Relaxed structures: Pm-3m ErMg(100) on Fm-3m PtIn2(111)

6 cells of ErMg(100) on 5 of PtIn2(111), with [001] along [1-21]; the film is strained by +4.3% and +0.4% in the plane and −2.7% along its normal. The learned potential PET-MAD placed the film on the substrate, for up to three pairs of terminations. DFT then relaxed up to 6 Å on each side of the interface, with the rest of the substrate held and the rest of the film rigid, and the same atoms of each slab alone.

The interface (24 Er, 40 In, 24 Mg and 20 Pt atoms), relaxed in r2SCAN+rVV10:
108
Lattice="0 7.8221 0 -11.2903 -3.9111 0 0 0 40.96" pbc="T T F"
In -11.285 -1.303 6.656
In -6.769 -1.303 6.656
In -9.027 2.608 6.656
In -4.511 2.608 6.656
In -2.253 6.519 6.656
Pt -9.027 0 7.492
Pt -4.511 0 7.492
Pt -11.285 3.911 7.492
Pt -6.769 3.911 7.492
Pt -2.253 3.911 7.492
In -9.027 -2.606 8.418
In -11.285 1.305 8.418
In -6.769 1.305 8.418
In -2.253 1.305 8.418
In -4.511 5.216 8.418
In -11.287 -3.909 10.258
In -9.029 0.002 10.258
In -4.513 0.002 10.258
In -6.771 3.913 10.258
In -2.255 3.913 10.258
Pt -9.032 -2.607 11.174
Pt -6.774 1.304 11.174
Pt -2.258 1.304 11.174
Pt -4.516 5.215 11.174
Pt 0 5.215 11.174
In -6.774 -1.304 12.096
In -9.032 2.607 12.096
In -4.516 2.607 12.096
In 0 2.607 12.096
In -2.258 6.519 12.096
In -9.032 -2.607 13.94
In -6.774 1.304 13.94
In -2.258 1.304 13.94
In -4.516 5.215 13.94
In 0 5.215 13.94
Pt -6.791 -1.299 14.849
Pt -9.005 2.619 14.866
Pt -4.509 2.632 14.863
Pt -0.011 2.621 14.869
Pt -2.23 6.518 14.851
In -4.511 -0.017 15.706
In -9.045 0 15.827
In -11.274 3.912 15.816
In -6.767 3.915 15.863
In -2.26 3.912 15.871
In -6.848 -1.385 17.594
In -4.529 2.54 17.579
In -9.012 2.563 17.601
In -0.052 2.567 17.601
In -2.216 6.429 17.599
Pt -4.525 -0.066 18.448
Pt -8.971 -0.029 18.683
Pt -0.089 -0.026 18.667
Pt -6.837 3.814 18.794
Pt -2.24 3.81 18.819
In -4.542 5.191 19.027
In -9.175 -2.629 19.296
In -11.176 1.29 19.29
In -6.631 1.174 19.483
In -2.402 1.158 19.489
Er -4.495 2.939 20.926
Er -8.602 2.811 20.99
Er -0.417 2.817 20.982
Er -8.133 -0.781 21.345
Er -4.489 -0.671 21.288
Er -0.85 7.059 21.366
Mg -6.382 1.27 23.006
Mg -2.614 1.274 23.015
Mg -6.386 4.81 22.975
Mg -2.603 4.813 22.982
Mg -10.041 -2.853 23.085
Mg -10.248 1.042 23.089
Er -8.2 -0.864 24.833
Er -4.501 -0.893 24.773
Er -8.304 2.993 24.838
Er -0.699 2.999 24.846
Er -0.796 6.952 24.838
Er -4.498 3.018 24.868
Mg -10.144 -2.846 26.655
Mg -10.144 1.065 26.655
Mg -6.381 1.065 26.655
Mg -2.617 1.065 26.655
Mg -6.381 4.976 26.655
Mg -2.617 4.976 26.655
Er -8.263 -0.891 28.479
Er -4.499 -0.891 28.479
Er -8.263 3.02 28.479
Er -4.499 3.02 28.479
Er -0.736 3.02 28.479
Er -0.736 6.931 28.479
Mg -10.143 -2.847 30.321
Mg -10.143 1.064 30.321
Mg -6.38 1.064 30.321
Mg -2.617 1.064 30.321
Mg -6.38 4.976 30.321
Mg -2.617 4.976 30.321
Er -8.265 -0.891 32.205
Er -4.502 -0.891 32.205
Er -8.265 3.02 32.205
Er -4.502 3.02 32.205
Er -0.738 3.02 32.205
Er -0.738 6.931 32.205
Mg -10.145 -2.847 34.124
Mg -10.145 1.064 34.124
Mg -6.382 1.064 34.124
Mg -2.618 1.064 34.124
Mg -6.382 4.975 34.124
Mg -2.618 4.975 34.124

The strained slab of Pm-3m ErMg(100) alone (24 Er and 24 Mg atoms), relaxed in r2SCAN+rVV10:
48
Lattice="0 7.8221 0 -11.2903 -3.9111 0 0 0 26.88" pbc="T T F"
Er -8.25 -0.877 7.048
Er -4.486 -0.877 7.048
Er -8.25 3.034 7.048
Er -4.486 3.034 7.048
Er -0.723 3.034 7.048
Er -0.723 6.945 7.048
Mg -10.131 -2.833 8.789
Mg -10.131 1.078 8.789
Mg -6.368 1.078 8.789
Mg -2.604 1.078 8.789
Mg -6.368 4.989 8.789
Mg -2.604 4.989 8.789
Er -8.249 -0.877 10.621
Er -4.486 -0.878 10.621
Er -8.249 3.034 10.621
Er -4.486 3.034 10.621
Er -0.723 3.034 10.621
Er -0.723 6.945 10.621
Mg -10.131 -2.833 12.484
Mg -10.131 1.078 12.484
Mg -6.367 1.078 12.484
Mg -2.604 1.078 12.484
Mg -6.367 4.989 12.484
Mg -2.604 4.989 12.484
Er -8.249 -0.878 14.307
Er -4.486 -0.878 14.307
Er -8.249 3.033 14.307
Er -4.486 3.033 14.307
Er -0.722 3.033 14.307
Er -0.722 6.944 14.307
Mg -10.13 -2.834 16.149
Mg -10.13 1.077 16.149
Mg -6.367 1.077 16.149
Mg -2.603 1.077 16.149
Mg -6.367 4.988 16.149
Mg -2.603 4.988 16.149
Er -8.252 -0.878 18.033
Er -4.488 -0.878 18.033
Er -8.252 3.033 18.033
Er -4.488 3.033 18.033
Er -0.725 3.033 18.033
Er -0.725 6.944 18.033
Mg -10.132 -2.834 19.952
Mg -10.132 1.077 19.952
Mg -6.368 1.077 19.952
Mg -2.605 1.077 19.952
Mg -6.368 4.988 19.952
Mg -2.605 4.988 19.952

The interface (24 Er, 40 In, 24 Mg and 20 Pt atoms), relaxed in r2SCAN+rVV10:
108
Lattice="0 7.8221 0 -11.2903 -3.9111 0 0 0 40.32" pbc="T T F"
In -11.285 -1.303 6.588
In -6.769 -1.303 6.588
In -9.027 2.608 6.588
In -4.511 2.608 6.588
In -2.253 6.519 6.588
Pt -9.027 0 7.423
Pt -4.511 0 7.423
Pt -11.285 3.911 7.423
Pt -6.769 3.911 7.423
Pt -2.253 3.911 7.423
In -9.027 -2.606 8.349
In -11.285 1.305 8.349
In -6.769 1.305 8.349
In -2.253 1.305 8.349
In -4.511 5.216 8.349
In -11.287 -3.909 10.189
In -9.029 0.002 10.189
In -4.513 0.002 10.189
In -6.771 3.913 10.189
In -2.255 3.913 10.189
Pt -9.032 -2.607 11.105
Pt -6.774 1.304 11.105
Pt -2.258 1.304 11.105
Pt -4.516 5.215 11.105
Pt 0 5.215 11.105
In -6.774 -1.304 12.027
In -9.032 2.607 12.027
In -4.516 2.607 12.027
In 0 2.607 12.027
In -2.258 6.519 12.027
In -9.032 -2.607 13.871
In -6.774 1.304 13.871
In -2.258 1.304 13.871
In -4.516 5.215 13.871
In 0 5.215 13.871
Pt -6.748 -1.325 14.797
Pt -9.024 2.63 14.778
Pt -4.534 2.616 14.788
Pt -0.021 2.584 14.798
Pt -2.229 6.525 14.79
In -9.026 -0.016 15.571
In -4.503 0.002 15.691
In -2.26 3.914 15.693
In -11.281 3.91 15.796
In -6.779 3.912 15.799
In -9.061 2.671 17.495
In -4.579 2.66 17.529
In -2.224 6.589 17.53
In -6.741 -1.386 17.565
In -0.076 2.515 17.572
Pt -9.059 0 18.236
Pt -4.489 0.053 18.442
Pt -2.317 3.977 18.438
Pt -6.808 3.866 18.767
Pt -0.008 7.792 18.814
In -9.035 -2.485 19.336
In -11.215 1.177 19.323
In -6.881 1.172 19.311
In -4.487 5.299 19.436
In -2.335 1.4 19.452
Mg -9.035 2.833 20.544
Mg -5.02 2.869 20.723
Mg -1.848 6.763 20.696
Mg -5.128 -0.313 21.036
Mg -9.06 -0.238 20.97
Mg -1.726 3.615 21.043
Er -10.99 -2.735 22.03
Er -7.147 5.103 22.105
Er -11.006 1.442 22.72
Er -7.132 1.424 22.736
Er -3.252 1.316 22.794
Er -3.59 5.244 22.804
Mg -9.082 -0.761 24.228
Mg -9.073 3.46 24.322
Mg -5.391 -0.633 24.411
Mg -1.451 3.279 24.392
Mg -5.356 3.314 24.474
Mg -1.482 7.231 24.474
Er -10.952 -2.568 26.223
Er -10.952 1.344 26.223
Er -7.189 1.344 26.223
Er -3.426 1.344 26.223
Er -7.189 5.255 26.223
Er -3.426 5.255 26.223
Mg -9.071 -0.612 28.046
Mg -5.307 -0.612 28.046
Mg -9.071 3.299 28.046
Mg -5.307 3.299 28.046
Mg -1.544 3.299 28.046
Mg -1.544 7.21 28.046
Er -10.959 -2.566 29.93
Er -10.959 1.345 29.93
Er -7.195 1.345 29.93
Er -3.432 1.345 29.93
Er -7.195 5.256 29.93
Er -3.432 5.256 29.93
Mg -9.071 -0.608 31.798
Mg -5.308 -0.608 31.798
Mg -9.071 3.303 31.798
Mg -5.308 3.303 31.798
Mg -1.544 3.303 31.798
Mg -1.544 7.214 31.798
Er -10.955 -2.565 33.601
Er -10.955 1.346 33.601
Er -7.192 1.346 33.601
Er -3.429 1.346 33.601
Er -7.192 5.257 33.601
Er -3.429 5.257 33.601

The strained slab of Pm-3m ErMg(100) alone (24 Er and 24 Mg atoms), relaxed in r2SCAN+rVV10:
48
Lattice="0 7.8221 0 -11.2903 -3.9111 0 0 0 26.88" pbc="T T F"
Mg -9.07 -0.596 6.983
Mg -5.304 -0.598 6.982
Mg -9.066 3.305 6.985
Mg -5.308 3.308 6.985
Mg -1.538 3.304 6.983
Mg -1.54 7.228 6.982
Er -10.948 -2.557 8.904
Er -10.952 1.355 8.903
Er -7.186 1.352 8.905
Er -3.422 1.354 8.904
Er -7.186 5.269 8.903
Er -3.422 5.267 8.902
Mg -9.069 -0.6 10.765
Mg -5.303 -0.601 10.765
Mg -9.067 3.31 10.764
Mg -5.304 3.312 10.763
Mg -1.541 3.311 10.764
Mg -1.541 7.222 10.765
Er -10.949 -2.556 12.578
Er -10.949 1.355 12.578
Er -7.186 1.355 12.578
Er -3.423 1.355 12.578
Er -7.186 5.266 12.578
Er -3.423 5.266 12.578
Mg -9.068 -0.601 14.401
Mg -5.304 -0.601 14.401
Mg -9.068 3.311 14.401
Mg -5.304 3.311 14.401
Mg -1.541 3.311 14.401
Mg -1.541 7.222 14.401
Er -10.956 -2.554 16.285
Er -10.956 1.357 16.285
Er -7.192 1.357 16.285
Er -3.429 1.357 16.285
Er -7.192 5.268 16.285
Er -3.429 5.268 16.285
Mg -9.068 -0.597 18.154
Mg -5.305 -0.597 18.154
Mg -9.068 3.314 18.154
Mg -5.305 3.314 18.154
Mg -1.542 3.314 18.154
Mg -1.542 7.225 18.154
Er -10.952 -2.554 19.956
Er -10.952 1.357 19.956
Er -7.189 1.357 19.956
Er -3.425 1.357 19.956
Er -7.189 5.268 19.956
Er -3.425 5.268 19.956
